Relaxed surfaces of CoNi3Si8 (I4/mmm)

Miller indices refer to the conventional cell with roughly a = 5.4 Å, c = 10.7 Å. A slab's termination, or an adsorbate's site, needn't be the most stable one. Unless it was free, the lattice is the bulk crystal's, which may come from another functional.

A (112) slab (4 Co, 12 Ni and 32 Si atoms), relaxed in r2SCAN:
48
Lattice="6.5443 0 0 0 7.5657 0 0 0 24.8535" pbc="T T F"
Si 4.359 0 7.083
Si 1.107 1.92 7.125
Si 4.335 3.783 7.126
Si 1.107 5.646 7.125
Ni 2.178 0 7.763
Ni 5.452 1.885 7.772
Co 2.183 3.783 7.818
Ni 5.452 5.68 7.772
Si 0.001 0 8.544
Si 3.267 1.892 8.527
Si 0.001 3.783 8.523
Si 3.267 5.674 8.527
Si 2.161 0 10.079
Si 5.462 1.873 10.084
Si 2.177 3.783 10.069
Si 5.462 5.692 10.084
Co 0.001 0 10.874
Ni 3.271 1.887 10.871
Ni 6.537 3.783 10.86
Ni 3.271 5.678 10.871
Si 4.381 0 11.672
Si 1.078 1.882 11.658
Si 4.361 3.783 11.68
Si 1.078 5.684 11.658
Si 6.541 0 13.174
Si 3.28 1.901 13.196
Si 6.52 3.783 13.181
Si 3.28 5.665 13.196
Ni 4.365 0 13.994
Ni 1.086 1.895 13.983
Co 4.356 3.783 13.979
Ni 1.086 5.67 13.983
Si 2.18 0 14.784
Si 5.44 1.91 14.769
Si 2.196 3.783 14.775
Si 5.44 5.656 14.769
Si 4.356 0 16.331
Si 1.091 1.891 16.326
Si 4.357 3.783 16.31
Si 1.091 5.674 16.326
Co 2.174 0 17.035
Ni 5.45 1.898 17.082
Ni 2.18 3.783 17.09
Ni 5.45 5.668 17.082
Si 0.022 0 17.727
Si 3.25 1.863 17.729
Si 3.25 5.703 17.729
Si 6.543 3.783 17.77

A (110) slab (3 Co, 9 Ni and 24 Si atoms), relaxed in r2SCAN with the first 12 atoms held:
36
Lattice="6.5443 0 0 -2.171 6.1737 0 0 0 23.4876" pbc="T T F"
Co 0 0 10.793
Si 2.168 0.769 10.793
Si 0.007 2.3 10.793
Ni 2.187 3.087 10.793
Si 4.367 3.873 10.793
Si 2.205 5.404 10.793
Ni 3.272 0 12.684
Si 5.464 0.766 12.674
Si 3.267 2.321 12.695
Ni -1.085 3.087 12.684
Si 1.106 3.852 12.695
Si -1.09 5.408 12.674
Ni 0 0 7.011
Si 2.258 0.74 6.972
Si -0.051 2.376 6.972
Co 2.187 3.087 7.047
Si 4.425 3.798 6.972
Si 2.115 5.434 6.972
Si 3.26 2.327 8.834
Si 1.114 3.847 8.834
Si 5.465 0.765 8.858
Si -1.092 5.409 8.858
Ni 3.272 0 8.975
Ni -1.085 3.087 8.975
Ni 0 0 14.518
Co 2.187 3.087 14.502
Si 2.188 0.792 14.631
Si 0.022 2.327 14.631
Si 4.352 3.847 14.631
Si 2.185 5.381 14.631
Ni 3.272 0 16.47
Si 5.531 0.718 16.514
Si 3.191 2.376 16.501
Ni -1.085 3.087 16.47
Si 1.183 3.798 16.501
Si -1.157 5.456 16.514

A (102) slab (6 Co, 18 Ni and 48 Si atoms), relaxed in r2SCAN:
72
Lattice="5.3498 0 0 0 15.1179 0 0 0 23.4943" pbc="T T F"
Ni 2.675 1.883 7.004
Si 1.241 3.77 6.994
Si 4.109 3.77 6.994
Ni 2.675 5.651 7.031
Si 1.26 7.568 6.986
Si 4.09 7.568 6.986
Co 2.675 9.454 7.037
Si 1.248 11.324 6.981
Si 4.102 11.324 6.981
Ni 2.675 13.232 7.009
Si 1.235 15.114 6.999
Si 4.115 15.114 6.999
Si 1.332 1.861 8.845
Si 4.018 1.861 8.845
Si 1.354 9.447 8.824
Si 3.996 9.447 8.824
Si 1.327 13.241 8.841
Si 4.022 13.241 8.841
Si 1.341 5.669 8.869
Si 4.009 5.669 8.869
Ni 0 3.766 9.002
Ni 0 7.561 8.993
Ni 0 11.334 8.998
Co 0 15.116 9.004
Ni 2.675 13.217 10.749
Ni 2.675 1.887 10.756
Si 1.35 3.791 10.834
Si 3.999 3.791 10.834
Co 2.675 5.666 10.754
Si 1.352 7.543 10.821
Si 3.998 7.543 10.821
Ni 2.675 9.446 10.76
Si 1.33 11.332 10.841
Si 4.019 11.332 10.841
Si 1.334 15.109 10.815
Si 4.015 15.109 10.815
Si 1.341 1.888 12.679
Si 4.009 1.888 12.679
Ni 0 3.78 12.746
Si 1.344 5.666 12.653
Si 4.005 5.666 12.653
Ni 0 7.552 12.734
Si 1.323 9.454 12.673
Si 4.027 9.454 12.673
Co 0 11.332 12.74
Si 1.325 13.207 12.661
Si 4.025 13.207 12.661
Ni 0 15.111 12.738
Co 2.675 1.882 14.491
Ni 2.675 5.664 14.496
Ni 2.675 9.436 14.501
Ni 2.675 13.232 14.492
Si 1.343 0.019 14.649
Si 4.007 0.019 14.649
Si 1.334 11.328 14.625
Si 4.015 11.328 14.625
Si 1.348 3.756 14.653
Si 4.002 3.756 14.653
Si 1.321 7.551 14.67
Si 4.029 7.551 14.67
Si 1.44 1.883 16.495
Si 3.91 1.883 16.495
Ni 0 3.766 16.485
Si 1.427 5.673 16.514
Si 3.923 5.673 16.514
Co 0 7.544 16.457
Si 1.415 9.429 16.508
Si 3.935 9.429 16.508
Ni 0 11.346 16.463
Si 1.434 13.228 16.5
Si 3.916 13.228 16.5
Ni 0 15.115 16.49

A (111) slab (6 Co, 18 Ni and 48 Si atoms), relaxed in r2SCAN with the first 28 atoms held:
72
Lattice="7.5657 0 0 -3.7829 11.3305 0 0 0 24.7273" pbc="T T F"
Si 0 3.15 10.586
Si 3.783 3.157 10.566
Si -1.881 8.819 10.576
Si 1.881 8.819 10.576
Co 0 10.068 11.018
Ni 3.783 10.068 11.018
Si 0 5.647 11.47
Si 3.783 5.654 11.45
Si -1.881 11.316 11.46
Si 1.881 11.316 11.46
Ni -1.891 6.919 11.909
Ni 1.891 6.919 11.909
Si 0 8.191 12.349
Si 1.881 2.522 12.359
Si 5.685 2.522 12.359
Si 3.783 8.184 12.369
Co 0 3.771 12.801
Ni 3.783 3.771 12.801
Si 1.881 5.019 13.243
Si 5.685 5.019 13.243
Si 0 10.688 13.233
Si 3.783 10.681 13.253
Ni 1.891 0.622 13.692
Ni 5.674 0.622 13.692
Si 0 1.894 14.132
Si -1.902 7.556 14.142
Si 1.902 7.556 14.142
Si 3.783 1.887 14.151
Si -1.902 10.181 7.167
Si 1.902 10.181 7.167
Co 0 0.056 7.524
Ni 3.783 0.088 7.512
Si 1.874 1.371 7.905
Si 5.692 1.371 7.905
Si 0 6.939 7.982
Si 3.783 6.924 8.019
Ni -1.885 8.205 8.366
Ni 1.885 8.205 8.366
Si 3.783 9.48 8.742
Si 1.922 3.729 8.751
Si 5.644 3.729 8.751
Si 0 9.479 8.77
Ni 0 4.984 9.207
Co 3.783 5.015 9.253
Si -1.891 6.26 9.642
Si 1.891 6.26 9.642
Si 0 0.648 9.651
Si 3.783 0.641 9.683
Ni 1.893 1.869 10.208
Ni 5.673 1.869 10.208
Ni 0 8.824 14.52
Co 3.783 8.816 14.502
Si 0 4.395 15.049
Si -1.912 10.024 15.04
Si 1.912 10.024 15.04
Si 3.783 4.412 15.074
Ni -1.884 5.692 15.494
Ni 1.884 5.692 15.494
Si 3.783 6.979 15.946
Si 1.894 1.216 15.965
Si 5.672 1.216 15.965
Si 0 6.975 15.969
Co 3.783 2.471 16.32
Ni 0 2.476 16.355
Si 1.917 3.718 16.699
Si 5.649 3.718 16.699
Si 0 9.301 16.828
Si 3.783 9.314 16.784
Ni -1.889 10.602 17.214
Ni 1.889 10.602 17.214
Si 3.783 0.56 17.545
Si 0 0.534 17.594
